Relaxed structures from a DFT study of these cases:
- an O vacancy with added H near the interface of amorphous Al2O3 on amorphous InGa3Zn2O8
- an O vacancy near the interface of amorphous Al2O3 on amorphous InGa3Zn2O8

They can include metastable forms and reference structures, such as a clean host or a free molecule. Learned potentials proposed many of the starting structures, and made any amorphous part.

A periodic cell (Al52Ga30In10O157Zn20, charge +2), relaxed in HSE06:
269
Lattice="11 0 0 0 11 0 0 0 25.3497" pbc="T T T"
Ga 8.286 3.961 0.212
O 7.852 9.373 0.192
O 5.484 7.129 0.329
O 0.276 9.9 0.275
In 2.497 3.876 0.363
Zn 7.445 0.298 0.617
Zn 3.575 0.7 0.695
Ga 5.51 5.244 0.89
Ga 3.423 7.308 0.93
Ga 9.57 9.111 0.922
O 8.875 5.553 1.03
O 3.654 5.442 1.076
O 1.517 7.715 1.138
O 5.844 3.252 1.154
In 10.946 6.204 1.233
O 8.983 2.934 1.578
O 0.34 1.019 1.732
O 2.984 2.335 1.674
Zn 10.923 2.9 1.678
O 3.271 10.149 1.77
Zn 1.441 9.664 1.891
O 8.992 10.559 2.119
O 6.284 0.403 2.181
O 9.871 7.816 2.325
O 0.685 4.524 2.357
Ga 6.083 2.155 2.585
O 5.99 5.608 2.691
Zn 8.261 6.47 2.693
O 3.968 7.813 2.669
O 7.196 8.082 2.899
Ga 10.303 0.388 3.131
Zn 8.686 3.777 3.248
Ga 5.619 7.358 3.345
In 7.308 10.057 3.438
Ga 2.849 2.07 3.465
Ga 3.873 9.969 3.47
O 0.393 9.856 3.606
O 4.684 2.611 3.816
Zn 4.793 4.647 3.84
O 7.331 2.515 3.883
O 0.951 6.785 3.87
Ga 10.695 8.106 3.977
Ga 1.274 4.881 4.072
O 2.889 0.418 4.178
Zn 2.809 7.187 4.193
O 10.059 1.846 4.277
O 8.682 5.352 4.257
O 5.45 9.766 4.375
O 1.786 3.024 4.572
O 3.13 5.283 4.599
O 8.634 10.696 4.935
O 3.001 8.938 4.973
Zn 1.625 10.341 5.14
Ga 8.353 1.571 5.153
O 5.22 7.259 5.156
Ga 5.509 2.543 5.522
O 5.951 4.338 5.552
O 10.071 8.079 5.678
O 0.556 4.776 5.823
Zn 10.732 2.971 5.862
O 6.664 1.209 5.992
Ga 4.624 8.863 5.958
In 7.849 5.062 6.189
O 8.772 2.939 6.43
Zn 4.851 5.869 6.386
In 2.461 3.897 6.508
O 4.1 2.488 6.717
Zn 10.821 6.401 6.658
In 9.188 9.639 6.723
O 0.741 10.287 6.804
O 4.599 10.459 6.983
Ga 6.371 10.888 7.228
O 7.169 9.259 7.365
O 0.99 2.554 7.452
O 9.211 5.811 7.466
O 3.649 5.121 7.68
O 6.335 6.056 7.655
O 1.321 7.128 7.679
Zn 1.52 0.709 7.811
O 4.283 8.111 7.778
O 9.02 0.369 7.966
Ga 0.94 8.839 7.998
Ga 4.501 1.95 8.422
In 8.155 2.273 8.425
O 6.199 1.181 8.596
O 10.159 9.058 8.648
Zn 2.981 6.718 8.703
Ga 3.922 9.837 8.664
In 6.188 7.851 8.813
O 3.218 0.745 8.868
Ga 5.504 4.855 8.941
O 7.178 4.018 9.038
Zn 8.88 5.159 9.233
O 2.173 9.47 9.168
Ga 0.422 2.8 9.255
O 9.701 3.283 9.498
O 4.531 3.321 9.633
O 0.382 0.897 9.656
Ga 9.749 10.909 9.694
O 1.667 4.021 9.843
O 4.796 6.312 9.908
O 5.344 9.714 9.93
O 7.789 7.359 10.014
Ga 9.507 7.979 10.034
O 10.168 6.319 10.336
Zn 6.519 0.414 10.419
O 8.379 1.025 10.425
Zn 2.092 0.117 10.46
Ga 3.126 3.362 10.821
O 2.296 6.949 10.873
O 9.768 9.513 11.117
In 0.798 5.456 11.216
O 2.486 1.795 11.529
In 9.117 2.591 11.686
Zn 7.701 6.27 11.698
Ga 4.182 6.404 11.71
O 2.805 9.968 11.806
O 5.469 1.009 11.896
O 10.941 3.625 11.941
Zn 4.672 10.216 11.967
O 8.181 4.498 12.145
O 3.487 4.665 12.067
Ga 2.144 8.342 12.158
O 5.913 6.795 12.337
O 10.393 1.165 12.725
Ga 1.237 1.538 12.807
Ga 9.75 9.059 12.947
O 8.336 7.873 13.013
O 0.511 8.272 13.119
O 3.478 7.499 13.158
Ga 6.133 1.806 13.383
O 7.922 2.174 13.448
O 0.691 5.609 13.366
Ga 6.551 8.065 13.486
O 5.864 9.783 13.52
Al 0.039 4.023 13.661
O 5.888 3.61 13.783
Al 7.76 4.005 13.795
Zn 4.074 4.19 13.802
O 1.229 0.079 14.004
O 1.295 2.859 14.076
Al 0.694 6.998 14.38
Ga 10.46 0.634 14.518
O 9.551 3.93 14.598
O 9.592 9.987 14.608
O 7.471 5.529 14.798
O 5.245 1.186 14.985
Al 3.747 7.572 15.021
O 3.517 9.489 14.965
Al 5.082 10.388 14.995
O 4.176 5.725 15.136
O 5.775 7.571 15.145
O 2.08 6.855 15.41
O 10.307 7.173 15.411
Al 2.082 10.449 15.417
O 3.284 3.444 15.56
Al 5.868 5.691 15.656
Al 8.725 6.402 15.778
Al 1.573 2.554 15.856
O 10.709 1.811 15.97
Al 2.57 5.152 15.951
O 2.449 1.028 16.089
Al 9.987 8.864 16.058
Al 4.751 2.58 16.151
O 0.894 4.263 16.19
O 8.299 8.153 16.158
O 0.691 9.554 16.152
Al 9.878 3.459 16.352
O 5.827 4.007 16.49
O 5.665 9.764 16.539
Al 6.626 8.221 16.697
O 8.106 2.673 16.886
O 8.992 5.035 16.915
O 4.038 7.681 17.102
O 6.733 6.297 17.174
Al 7.358 4.276 17.325
O 2.867 10.161 17.5
O 4.419 1.852 17.71
O 2.714 5.27 17.7
Al 4.346 9.307 17.665
Al 7.952 1.335 17.927
O 1.643 2.51 17.867
Al 1.187 9.522 17.876
Al 2.759 1.008 17.95
O 10.319 3.36 18.193
Al 1.237 4.307 18.223
O 10.25 9.012 18.161
Al 2.948 6.906 18.26
O 6.584 0.482 18.435
O 1.486 7.877 18.38
O 9.457 0.735 18.474
Al 0.036 1.756 18.52
O 0.146 5.663 18.55
O 6.844 8.474 18.458
O 0.943 0.148 18.595
Al 9.513 4.954 18.931
Al 7.285 6.78 18.886
Al 10.784 7.332 18.994
O 7.593 4.548 19.053
O 9.016 6.758 19.059
Al 5.16 1.397 19.294
O 4.672 9.401 19.389
Al 9.575 10.187 19.369
Al 6.439 9.853 19.619
O 3.415 0.814 19.708
O 3.625 6.731 19.883
O 1.892 4.243 20.061
O 6.11 6.273 20.092
O 6.087 2.711 20.178
O 8.093 10.127 20.244
O 0.51 1.854 20.259
Al 1.064 0.13 20.48
Al 6.276 4.513 20.473
O 2.091 9.665 20.527
O 5.705 0.292 20.689
O 9.866 4.666 20.67
O 0.19 7.404 20.72
Al 3.008 5.391 20.827
Al 3.804 10.28 20.758
O 10.53 10.284 20.798
Al 5.06 7.465 20.953
Al 1.351 3.008 21.213
O 6.361 8.708 21.227
O 4.447 4.466 21.349
Al 1.74 8.126 21.51
Al 6.697 1.606 21.558
Al 0.139 5.75 21.559
O 3.699 8.447 21.806
O 8.352 2.328 21.939
O 1.926 6.267 21.924
Al 7.707 9.616 21.904
O 7.258 4.806 22.001
Al 8.931 4.174 22.092
O 2.712 2.418 22.236
O 1.076 0.363 22.276
O 0.519 3.99 22.392
O 3.934 10.941 22.53
Al 4.204 3.264 22.61
Al 10.69 10.185 22.608
O 5.178 6.677 22.746
O 9.165 9.054 22.734
O 7.136 0.113 22.783
O 5.668 2.308 22.848
O 9.861 5.934 22.831
O 0.863 8.805 23.024
Al 2.515 0.822 23.057
Al 6.607 5.815 23.302
Al 4.266 8.057 23.431
Al 9.336 7.446 23.527
Al 5.439 10.923 23.49
Al 8.747 1.707 23.561
O 10.056 0.545 23.909
O 9.315 3.584 23.902
O 7.614 7.153 23.896
O 5.516 9.207 24.005
Al 0.076 3.998 24.059
O 4.105 3.488 24.364
O 2.952 8.015 24.571
O 2.144 0.574 24.717
Al 5.749 2.598 24.746
O 6.624 4.651 24.7
Al 1.102 8.392 24.765
O 7.561 1.966 24.859
O 5.193 0.862 24.963
O 0.939 5.184 25.002
O 10.316 7.715 24.979
Al 6.661 8.234 24.967
O 0.591 2.635 25.069
Al 0.446 0.77 25.248

A periodic cell (Al52Ga30In10O157Zn20, charge +2), relaxed in HSE06:
269
Lattice="11 0 0 0 11 0 0 0 25.3497" pbc="T T T"
Ga 8.276 3.948 0.2
O 7.847 9.374 0.191
O 5.476 7.136 0.339
O 0.266 9.894 0.268
In 2.491 3.88 0.37
Zn 7.464 0.306 0.63
Zn 3.565 0.693 0.693
Ga 5.507 5.252 0.897
Ga 3.417 7.313 0.945
Ga 9.564 9.105 0.916
O 8.867 5.537 1.026
O 3.65 5.446 1.086
O 1.508 7.711 1.141
O 5.841 3.258 1.155
In 10.936 6.197 1.224
O 8.979 2.917 1.563
O 0.335 1.007 1.728
O 2.979 2.329 1.673
Zn 10.921 2.888 1.67
O 3.267 10.138 1.768
Zn 1.433 9.667 1.884
O 8.982 10.557 2.112
O 6.285 0.408 2.186
O 0.678 4.516 2.348
O 9.861 7.81 2.316
Ga 6.077 2.159 2.583
O 5.983 5.619 2.701
Zn 8.243 6.469 2.671
O 3.958 7.814 2.695
O 7.19 8.079 2.919
Ga 10.295 0.378 3.127
Zn 8.696 3.772 3.226
Ga 5.611 7.366 3.384
In 7.299 10.056 3.443
Ga 2.85 2.057 3.464
Ga 3.859 9.94 3.472
O 0.386 9.849 3.597
O 4.681 2.614 3.815
Zn 4.785 4.653 3.843
O 7.326 2.53 3.881
O 0.941 6.777 3.879
Ga 10.685 8.1 3.968
Ga 1.264 4.871 4.063
O 2.888 0.402 4.176
O 8.7 5.352 4.226
Zn 2.797 7.177 4.224
O 10.055 1.849 4.26
O 5.44 9.731 4.373
O 1.774 3.006 4.565
O 3.113 5.268 4.585
O 8.646 10.701 4.918
O 2.988 8.931 5.004
Ga 8.353 1.574 5.139
Zn 1.609 10.344 5.139
O 5.211 7.242 5.197
Ga 5.529 2.546 5.509
O 5.965 4.346 5.549
O 10.064 8.076 5.67
Zn 10.769 2.928 5.843
O 0.544 4.756 5.814
O 6.668 1.193 5.971
Ga 4.614 8.856 5.983
In 7.872 5.064 6.141
O 8.778 2.946 6.416
Zn 4.869 5.843 6.44
In 2.465 3.894 6.492
Zn 10.831 6.397 6.627
O 4.126 2.509 6.709
In 9.213 9.661 6.715
O 0.664 10.294 6.77
O 4.614 10.456 6.995
Ga 6.385 10.893 7.238
O 1.036 2.505 7.43
O 9.205 5.833 7.43
O 7.194 9.265 7.362
O 3.594 5.141 7.668
O 6.354 6.013 7.706
O 1.303 7.126 7.689
O 4.293 8.114 7.823
Zn 1.552 0.632 7.857
O 9.031 0.386 7.972
Ga 0.908 8.835 7.961
Ga 4.53 1.996 8.416
In 8.193 2.304 8.404
O 6.237 1.231 8.575
Zn 2.981 6.712 8.705
O 10.148 9.066 8.668
Ga 3.946 9.857 8.693
In 6.215 7.857 8.821
O 3.279 0.787 8.904
O 2.14 9.598 9.036
Ga 5.602 4.862 9.054
Ga 0.499 2.807 9.217
O 7.264 4.028 9.187
Zn 8.912 5.225 9.204
O 9.778 3.324 9.436
O 0.408 0.917 9.673
O 4.569 3.348 9.652
Ga 9.777 10.932 9.69
O 1.709 4.045 9.838
O 5.444 9.747 9.884
O 4.843 6.32 9.952
O 7.799 7.317 10.042
Ga 9.497 8.005 10.073
Zn 6.562 0.447 10.387
O 8.416 1.09 10.416
O 10.172 6.343 10.366
Zn 2.158 0.176 10.501
Ga 3.141 3.371 10.841
O 2.331 6.971 10.873
O 9.749 9.557 11.128
In 0.841 5.51 11.211
In 9.202 2.712 11.52
O 3.016 9.836 11.545
O 2.452 1.832 11.555
Zn 7.718 6.218 11.746
Ga 4.203 6.417 11.742
O 10.949 3.736 11.923
O 5.631 0.976 11.966
Zn 4.788 10.202 11.987
O 3.558 4.657 12.091
O 8.124 4.371 12.214
Ga 2.177 8.391 12.179
O 5.947 6.777 12.394
O 10.325 1.273 12.696
Ga 1.2 1.452 12.862
O 8.373 7.893 13.024
Ga 9.78 9.131 12.965
O 0.519 8.272 13.096
O 3.483 7.506 13.178
O 0.75 5.625 13.386
Ga 6.214 1.669 13.529
Ga 6.591 8.062 13.532
O 5.879 9.778 13.599
O 1.458 10.857 13.616
Al 0.073 4.049 13.653
O 5.992 3.484 13.818
Zn 4.178 4.138 13.803
O 8.031 1.968 13.881
Al 7.803 3.956 13.908
O 1.263 2.825 14.062
Ga 9.649 1.049 14.408
Al 0.697 7.022 14.387
O 9.566 3.981 14.587
O 9.526 10.133 14.57
O 7.458 5.52 14.827
Al 3.731 7.557 15.044
O 3.479 9.449 15.009
O 5.206 1.144 15.055
O 4.177 5.694 15.118
Al 5.022 10.348 15.058
O 5.769 7.565 15.175
Al 1.971 10.435 15.191
O 2.072 6.831 15.429
O 10.279 7.229 15.373
O 3.264 3.404 15.537
Al 5.852 5.715 15.69
Al 1.502 2.501 15.825
Al 8.717 6.44 15.781
O 10.545 1.849 15.881
Al 2.555 5.112 15.922
O 2.307 0.941 16.033
Al 9.954 8.947 16.004
O 8.275 8.197 16.13
O 0.68 9.537 16.071
Al 4.731 2.585 16.18
O 0.85 4.236 16.163
Al 9.914 3.529 16.366
O 5.797 4.025 16.518
O 5.633 9.745 16.59
Al 6.621 8.233 16.725
O 8.073 2.713 16.925
O 8.997 5.069 16.918
O 4.028 7.646 17.116
O 6.745 6.308 17.19
Al 7.346 4.312 17.339
O 2.871 10.152 17.578
O 4.351 1.833 17.706
O 2.691 5.236 17.676
Al 4.316 9.269 17.707
O 1.596 2.479 17.82
Al 1.177 9.53 17.798
Al 2.704 0.959 17.923
Al 7.918 1.381 17.974
O 10.232 9.039 18.119
O 10.32 3.377 18.207
Al 1.222 4.287 18.229
Al 2.902 6.878 18.242
O 1.46 7.885 18.337
O 6.552 0.496 18.437
O 9.427 0.764 18.493
Al 0.007 1.754 18.538
O 0.15 5.668 18.547
O 6.859 8.478 18.48
O 0.906 0.138 18.576
Al 9.513 4.975 18.942
Al 7.289 6.783 18.913
Al 10.785 7.35 18.974
O 7.589 4.586 19.068
O 9.022 6.776 19.064
Al 5.114 1.395 19.293
O 4.674 9.353 19.432
Al 9.569 10.195 19.355
Al 6.434 9.859 19.632
O 3.379 0.804 19.719
O 3.585 6.727 19.869
O 1.891 4.221 20.05
O 6.082 6.286 20.092
O 6.069 2.719 20.158
O 8.088 10.148 20.246
O 0.508 1.846 20.257
Al 1.066 0.116 20.465
Al 6.252 4.524 20.479
O 2.084 9.652 20.534
O 5.684 0.298 20.688
O 9.859 4.669 20.672
O 0.193 7.403 20.704
Al 2.993 5.386 20.823
Al 3.786 10.274 20.766
O 10.525 10.277 20.787
Al 5.039 7.494 20.933
Al 1.346 2.998 21.216
O 6.365 8.714 21.242
O 4.434 4.466 21.347
Al 6.678 1.615 21.548
Al 1.734 8.119 21.507
Al 0.127 5.754 21.557
O 3.684 8.44 21.814
O 8.335 2.332 21.926
O 1.911 6.255 21.925
Al 7.709 9.626 21.906
O 7.246 4.812 21.998
Al 8.919 4.176 22.091
O 2.705 2.416 22.243
O 1.072 0.358 22.266
O 0.509 3.985 22.386
O 3.928 10.936 22.534
Al 4.191 3.27 22.615
Al 10.689 10.18 22.597
O 5.168 6.677 22.747
O 9.163 9.055 22.733
O 7.132 0.124 22.784
O 5.658 2.318 22.843
O 9.848 5.938 22.825
O 0.857 8.797 23.022
Al 2.507 0.816 23.055
Al 6.597 5.819 23.301
Al 4.26 8.052 23.437
Al 8.725 1.692 23.545
Al 9.326 7.447 23.526
Al 5.433 10.922 23.494
O 10.045 0.542 23.899
O 9.306 3.579 23.892
O 7.606 7.154 23.901
O 5.507 9.209 24.009
Al 0.07 3.985 24.055
O 4.095 3.493 24.367
O 2.947 8.012 24.579
O 2.134 0.563 24.714
Al 5.738 2.603 24.745
O 6.614 4.653 24.699
Al 1.097 8.386 24.763
O 7.551 1.968 24.855
O 5.18 0.87 24.96
O 0.931 5.175 24.997
O 10.309 7.707 24.977
Al 6.653 8.237 24.969
O 0.584 2.626 25.065
Al 0.435 0.763 25.241

A periodic cell (Al52Ga30In10O157Zn20, charge +1, net moment 1 μB), relaxed in HSE06:
269
Lattice="11 0 0 0 11 0 0 0 25.3497" pbc="T T T"
O 7.872 9.36 0.196
Ga 8.339 3.96 0.267
O 0.282 9.908 0.275
In 2.532 3.897 0.407
Zn 7.515 0.294 0.643
O 5.584 7.189 0.591
Zn 3.59 0.682 0.685
Ga 5.539 5.249 0.935
Ga 9.586 9.09 0.924
Ga 3.462 7.347 0.956
O 3.687 5.474 1.088
O 8.958 5.526 1.09
O 1.536 7.729 1.148
O 5.823 3.203 1.184
In 0.001 6.207 1.237
O 8.998 2.886 1.608
O 0.343 1.004 1.748
O 2.988 2.307 1.673
Zn 10.945 2.89 1.679
O 3.283 10.114 1.739
Zn 1.439 9.685 1.896
O 8.99 10.543 2.126
O 6.297 0.359 2.171
O 0.768 4.496 2.325
O 9.891 7.799 2.319
Ga 6.063 2.101 2.604
O 3.961 7.815 2.727
O 5.997 5.544 2.756
Zn 8.308 6.403 2.754
O 7.258 8.012 3.042
Ga 10.285 0.385 3.145
Zn 8.716 3.635 3.33
Ga 5.632 7.313 3.343
Ga 3.86 9.884 3.45
Ga 2.844 2.022 3.46
In 7.303 10.017 3.453
O 0.378 9.843 3.597
O 4.671 2.547 3.845
O 7.288 2.427 3.942
Zn 4.803 4.587 3.898
O 0.959 6.742 3.863
Ga 10.713 8.083 3.969
O 2.875 0.357 4.136
Ga 1.282 4.832 4.067
O 9.999 1.855 4.282
O 8.69 5.242 4.297
Zn 2.818 7.142 4.258
O 5.438 9.734 4.363
O 1.773 2.969 4.565
O 3.121 5.225 4.637
O 8.647 10.665 4.942
O 2.978 8.912 5
Zn 1.614 10.323 5.127
Ga 8.307 1.504 5.231
O 5.17 7.213 5.153
Ga 5.492 2.447 5.556
O 5.915 4.256 5.606
O 10.058 8.023 5.655
O 0.534 4.714 5.805
Zn 10.684 2.941 5.886
Ga 4.633 8.844 5.959
O 6.646 1.141 6.116
In 7.806 4.987 6.212
Zn 4.81 5.852 6.415
O 8.749 2.856 6.507
In 2.445 3.86 6.505
Zn 10.768 6.332 6.616
O 4.051 2.438 6.722
In 9.12 9.568 6.717
O 0.602 10.285 6.721
O 4.562 10.433 6.977
O 7.107 9.159 7.242
Ga 6.33 10.81 7.402
O 0.955 2.501 7.459
O 9.195 5.716 7.469
O 1.307 7.055 7.575
O 3.618 5.08 7.716
O 6.314 5.994 7.655
Zn 1.487 0.63 7.758
O 4.239 8.039 7.758
Ga 0.849 8.758 7.835
O 8.833 0.261 8.089
Ga 4.434 1.915 8.434
In 8.045 2.228 8.509
O 10.103 8.893 8.538
Ga 3.876 9.773 8.644
O 6.122 1.174 8.701
Zn 2.921 6.699 8.703
In 6.183 7.805 8.785
O 3.142 0.719 8.86
O 2.07 9.474 8.95
Ga 5.458 4.823 8.963
O 7.135 4 9.1
Ga 0.374 2.754 9.238
Zn 8.801 5.154 9.251
O 9.656 3.232 9.552
O 4.476 3.291 9.643
O 5.494 9.7 9.614
O 0.253 0.868 9.683
Ga 9.59 10.928 9.791
O 1.607 3.954 9.896
O 4.832 6.295 9.94
O 7.784 7.237 9.99
Ga 9.485 7.912 9.978
Zn 1.914 0.019 10.337
O 10.135 6.261 10.37
Zn 6.294 0.264 10.563
O 8.233 1.024 10.576
Ga 3.092 3.33 10.849
O 2.281 6.885 10.804
O 9.73 9.48 11.043
In 0.768 5.42 11.244
O 2.964 9.811 11.363
O 2.447 1.725 11.516
In 9.15 2.611 11.69
Ga 4.242 6.404 11.729
Zn 7.71 6.239 11.762
Ga 2.198 8.337 12.033
O 5.364 1.037 12.082
O 10.919 3.627 12.084
O 3.569 4.63 12.074
O 8.084 4.385 12.204
O 5.95 6.836 12.405
Zn 3.693 0.188 12.482
O 10.339 1.066 12.818
Ga 1.123 1.491 12.837
Ga 9.777 9.095 12.903
O 8.39 7.858 12.982
O 0.573 8.344 13.04
O 3.467 7.506 13.116
O 0.739 5.659 13.359
Ga 6.609 8.184 13.489
O 2.026 0.051 13.572
Ga 6.234 1.643 13.56
O 8.059 1.992 13.721
Al 0.138 4.081 13.836
Zn 4.21 4.16 13.786
O 6.202 9.939 13.751
O 6.004 3.471 13.909
Al 7.792 4.014 13.906
O 1.347 2.805 14.035
Al 0.747 7.088 14.329
O 9.598 10.048 14.516
Ga 9.538 0.972 14.565
O 9.527 4.007 14.608
O 7.475 5.566 14.833
Al 3.792 7.587 14.983
O 3.632 9.481 14.997
O 5.253 1.171 15.109
O 4.207 5.73 15.082
Al 5.209 10.361 15.106
O 5.791 7.616 15.159
Al 2.147 10.483 15.226
O 10.339 7.269 15.337
O 2.116 6.894 15.381
O 3.3 3.451 15.517
Al 5.875 5.777 15.694
Al 8.778 6.469 15.737
Al 1.53 2.552 15.807
O 10.61 1.916 15.907
O 0.839 4.314 15.889
Al 2.553 5.151 15.851
Al 9.992 8.982 15.979
O 0.758 9.618 15.997
O 2.343 1.005 16.063
Al 4.787 2.666 16.145
O 8.33 8.193 16.142
Al 9.875 3.559 16.375
O 5.826 4.097 16.544
Al 6.682 8.244 16.738
O 5.687 9.752 16.673
O 8.145 2.808 16.911
O 9.024 5.151 16.944
O 4.02 7.659 17.09
O 6.732 6.371 17.207
Al 7.37 4.363 17.367
Al 8.036 1.168 17.499
O 2.92 10.208 17.544
O 2.636 5.255 17.607
O 4.412 1.925 17.672
Al 4.322 9.265 17.684
Al 1.196 9.619 17.74
O 1.632 2.582 17.78
Al 2.764 1.049 17.9
Al 2.837 6.903 18.147
O 10.27 9.127 18.073
O 10.406 3.48 18.193
Al 1.248 4.329 18.33
O 1.463 7.98 18.292
O 6.654 0.559 18.381
O 9.475 0.838 18.459
Al 0.031 1.813 18.499
O 6.901 8.504 18.507
O 0.978 0.207 18.558
O 0.205 5.752 18.562
Al 9.554 5.064 18.93
Al 7.321 6.79 18.935
Al 10.814 7.441 18.974
O 7.594 4.734 19.087
O 9.066 6.859 19.084
Al 5.247 1.512 19.208
Al 9.606 10.289 19.326
O 4.694 9.326 19.442
Al 6.518 9.963 19.557
O 3.455 0.914 19.65
O 3.538 6.77 19.757
O 1.937 4.267 20.073
O 6.046 6.385 20.11
O 0.571 1.902 20.221
O 6.095 2.805 20.184
O 8.142 10.194 20.243
Al 1.114 0.165 20.449
Al 6.241 4.617 20.527
O 5.697 0.356 20.602
Al 4.968 7.763 20.569
O 2.214 9.748 20.583
O 9.895 4.726 20.655
O 0.259 7.48 20.696
Al 3.885 10.489 20.701
Al 3.034 5.47 20.824
O 10.59 10.302 20.751
Al 1.39 3.027 21.233
O 6.351 8.782 21.22
O 4.455 4.542 21.353
Al 0.154 5.814 21.544
Al 1.808 8.17 21.518
Al 6.7 1.673 21.558
O 3.727 8.263 21.817
O 1.918 6.275 21.927
Al 7.718 9.647 21.882
O 8.373 2.369 21.955
O 7.287 4.864 22.019
Al 8.967 4.224 22.089
O 1.095 0.433 22.249
O 2.763 2.455 22.25
O 0.502 3.986 22.386
O 3.973 10.948 22.5
Al 4.232 3.355 22.647
Al 10.722 10.218 22.577
O 7.089 0.127 22.738
O 9.184 9.083 22.711
O 9.874 5.979 22.804
O 5.709 2.417 22.852
Al 2.549 0.841 23.048
O 0.906 8.855 23.021
O 5.108 6.434 23.243
Al 6.657 5.776 23.404
Al 4.29 7.926 23.437
Al 9.35 7.48 23.526
Al 5.45 10.841 23.505
Al 8.787 1.759 23.576
O 10.078 0.564 23.892
O 9.34 3.613 23.927
O 7.655 7.144 23.944
O 5.519 9.139 24.007
Al 0.114 3.985 24.067
O 4.121 3.481 24.408
O 2.978 8.044 24.596
O 2.157 0.562 24.699
Al 5.768 2.576 24.763
O 6.711 4.628 24.807
Al 1.137 8.416 24.767
O 5.191 0.844 24.926
O 7.586 1.936 24.868
O 0.976 5.176 24.997
O 10.353 7.722 24.966
Al 6.668 8.206 25.004
O 0.6 2.622 25.08
Al 0.462 0.766 25.248
